Relaxed surfaces of Ca5Al9 (R-3m)

Miller indices refer to the conventional cell with roughly a = 5.7 Å, c = 34.4 Å. A slab's termination, or an adsorbate's site, needn't be the most stable one. Unless it was free, the lattice is the bulk crystal's, which may come from another functional.

A (0001) slab (18 Al and 10 Ca atoms), relaxed in r2SCAN:
28
Lattice="5.6307 0 0 0 9.7527 0 0 0 26.4949" pbc="T T F"
Ca 0 9.75 8.121
Al 2.815 1.531 8.774
Al 0 6.605 8.87
Ca 0 3.425 9.114
Ca 2.815 7.966 9.247
Al 2.815 3.271 10.901
Al 1.384 0.812 10.97
Al 4.247 0.812 10.97
Al 1.424 5.674 10.97
Al 4.207 5.674 10.97
Al 0 8.18 11.019
Ca 0 3.256 12.653
Ca 2.815 8.129 12.705
Al 2.815 1.625 13.247
Al 0 6.502 13.247
Ca 2.815 4.875 13.79
Ca 0 9.748 13.842
Al 1.384 2.439 15.525
Al 4.247 2.439 15.525
Al 0 4.823 15.476
Al 1.424 7.33 15.525
Al 4.207 7.33 15.525
Al 2.815 9.733 15.594
Ca 2.815 5.038 17.248
Ca 0 9.578 17.381
Al 0 6.399 17.625
Al 2.815 1.72 17.721
Ca 0 3.254 18.374

A (0001) slab (9 Al and 5 Ca atoms), relaxed in r2SCAN with the first 6 atoms held:
14
Lattice="5.6307 0 0 -2.8154 4.8764 0 0 0 25.1522" pbc="T T F"
Al 1.379 0.796 10.968
Al 4.252 0.796 10.968
Al 2.815 3.284 10.968
Ca 0 3.251 12.667
Al 2.815 1.625 13.247
Ca 0 0 13.828
Ca 0 0 8.027
Al 2.815 1.625 8.714
Ca 0 3.251 9.322
Al -1.387 2.45 15.516
Al 1.387 2.45 15.516
Al 0 4.853 15.516
Ca 0 0 17.431
Al 2.815 1.625 17.609
